Relaxed point defects in Ta5N6 (P63/mcm)

Each is one defect in a periodic cell, named by the atoms that it adds and removes. Nearby atoms may have rearranged, and its site needn't be the most stable one. Unless it was free, the lattice is the bulk crystal's, which may come from another functional.

One N vacancy (N47Ta40), relaxed in r2SCAN:
87
Lattice="-10.3705 0 0 5.1852 -8.9811 0 0 0 10.4211" pbc="T T T"
Ta 2.616 -7.471 0.013
Ta -0.008 -5.991 0.019
Ta -5.194 -2.99 0.019
Ta -2.569 -1.51 0.013
N -4.3 -7.445 1.255
N 0.886 -7.442 1.265
N -6.89 -6.02 1.272
N -1.708 -6.032 1.258
N -4.365 -4.498 1.26
N 0.82 -4.483 1.26
N -1.705 -2.961 1.272
N -6.893 -2.949 1.258
N -4.299 -1.539 1.265
N 0.885 -1.536 1.255
N -6.94 0 1.262
N -1.773 0 1.269
Ta -0.838 -7.529 2.601
Ta 4.343 -7.526 2.61
Ta -3.425 -5.947 2.602
Ta 1.75 -5.937 2.61
Ta -6.096 -4.494 2.596
Ta -0.91 -4.487 2.596
Ta -8.61 -3.034 2.602
Ta -3.436 -3.044 2.61
Ta -6.024 -1.452 2.601
Ta -0.842 -1.455 2.61
Ta -8.689 0 2.6
Ta -3.508 0 2.607
N -1.71 -6.052 3.933
N -4.379 -4.494 3.947
N 0.806 -4.488 3.947
N -6.895 -2.929 3.933
N -6.95 0 3.911
N -4.294 -7.442 3.95
N 0.882 -7.442 3.953
N 3.476 -6.022 3.952
N -1.71 -2.959 3.952
N -9.479 -1.539 3.95
N -4.303 -1.539 3.953
N -1.784 0 3.958
Ta 2.596 -7.462 5.222
Ta -5.151 -6.011 5.209
Ta -0.077 -6.011 5.188
Ta -5.263 -2.97 5.188
Ta 0.034 -2.971 5.209
Ta -2.589 -1.519 5.222
Ta -2.617 -7.622 5.31
Ta -7.803 -1.359 5.31
N -0.854 -7.431 6.481
N 4.291 -7.44 6.474
N -3.501 -6.018 6.494
N 1.691 -6.031 6.471
N -6.001 -4.488 6.468
N -0.816 -4.493 6.468
N 1.685 -2.963 6.494
N -3.495 -2.95 6.471
N -6.039 -1.55 6.481
N -0.894 -1.541 6.474
N -3.401 0 6.475
Ta -6.845 0 7.742
Ta -4.365 -7.491 7.847
Ta 0.848 -7.528 7.828
Ta -1.753 -5.938 7.813
Ta 3.421 -5.94 7.819
Ta -4.271 -4.477 7.816
Ta 0.914 -4.504 7.816
Ta -6.939 -3.043 7.813
Ta -1.765 -3.041 7.819
Ta -4.337 -1.453 7.828
Ta 0.821 -1.49 7.847
Ta -1.673 0 7.814
N -8.596 0 9.08
N 4.265 -7.47 9.16
N -0.895 -7.437 9.155
N -3.458 -6 9.165
N 1.707 -6.032 9.169
N -6.004 -4.488 9.16
N -0.819 -4.493 9.16
N -8.643 -2.981 9.165
N -3.478 -2.949 9.169
N -6.08 -1.544 9.155
N -0.92 -1.511 9.16
N -3.399 0 9.167
Ta -2.594 -7.516 10.389
Ta -5.181 -6.004 10.389
Ta 0.004 -2.977 10.389
Ta -7.78 -1.465 10.389
